Relaxed crystal structures

MgAuSn (F-43m), relaxed in r2SCAN+rVV10:
{"group": "F-43m", "cell": {"a": 6.413}, "sites": [["Mg", "4b", 0.5, 0.5, 0.5], ["Sn", "4a", 0, 0, 0], ["Au", "4c", 0.25, 0.25, 0.25]]}

MgCuSn (F-43m), relaxed in r2SCAN+rVV10:
{"group": "F-43m", "cell": {"a": 6.153}, "sites": [["Mg", "4b", 0.5, 0.5, 0.5], ["Sn", "4a", 0, 0, 0], ["Cu", "4c", 0.25, 0.25, 0.25]]}

PtAlSn (F-43m), relaxed in r2SCAN+rVV10:
{"group": "F-43m", "cell": {"a": 6.15}, "sites": [["Al", "4b", 0.5, 0.5, 0.5], ["Sn", "4a", 0, 0, 0], ["Pt", "4c", 0.25, 0.25, 0.25]]}

LiZnSn (F-43m), relaxed in r2SCAN+rVV10:
{"group": "F-43m", "cell": {"a": 6.205}, "sites": [["Li", "4b", 0.5, 0.5, 0.5], ["Sn", "4a", 0, 0, 0], ["Zn", "4c", 0.25, 0.25, 0.25]]}

LiMgSn (F-43m), relaxed in r2SCAN+rVV10:
{"group": "F-43m", "cell": {"a": 6.646}, "sites": [["Li", "4b", 0.5, 0.5, 0.5], ["Sn", "4a", 0, 0, 0], ["Mg", "4c", 0.25, 0.25, 0.25]]}

MgAgSn (F-43m), relaxed in r2SCAN+rVV10:
{"group": "F-43m", "cell": {"a": 6.449}, "sites": [["Mg", "4b", 0.5, 0.5, 0.5], ["Sn", "4a", 0, 0, 0], ["Ag", "4c", 0.25, 0.25, 0.25]]}

MgNiSn (F-43m), relaxed in r2SCAN+rVV10:
{"group": "F-43m", "cell": {"a": 6.043}, "sites": [["Mg", "4b", 0.5, 0.5, 0.5], ["Sn", "4a", 0, 0, 0], ["Ni", "4c", 0.25, 0.25, 0.25]]}

CuZnSn (F-43m), relaxed in r2SCAN+rVV10:
{"group": "F-43m", "cell": {"a": 5.976}, "sites": [["Zn", "4b", 0.5, 0.5, 0.5], ["Sn", "4a", 0, 0, 0], ["Cu", "4c", 0.25, 0.25, 0.25]]}

MgAuSn (F-43m), relaxed in PBEsol:
{"group": "F-43m", "cell": {"a": 6.42}, "sites": [["Mg", "4b", 0.5, 0.5, 0.5], ["Sn", "4a", 0, 0, 0], ["Au", "4c", 0.25, 0.25, 0.25]]}

MgCuSn (Pnma), relaxed in r2SCAN+rVV10:
{"group": "Pnma", "cell": {"a": 8.576, "b": 4.215, "c": 6.39}, "sites": [["Mg", "4c", 0.1107, 0.25, 0.2027], ["Cu", "4c", 0.3912, 0.25, 0.9956], ["Sn", "4c", 0.1394, 0.25, 0.7483]]}

MgCuSn (P-6m2), relaxed in r2SCAN+rVV10:
{"group": "P-6m2", "cell": {"a": 4.419, "c": 10.015}, "sites": [["Mg", "1a", 0, 0, 0], ["Mg", "2g", 0, 0, 0.333], ["Cu", "1d", "1/3", "2/3", 0.5], ["Cu", "2i", "2/3", "1/3", 0.2199], ["Sn", "1f", "2/3", "1/3", 0.5], ["Sn", "2h", "1/3", "2/3", 0.1542]]}
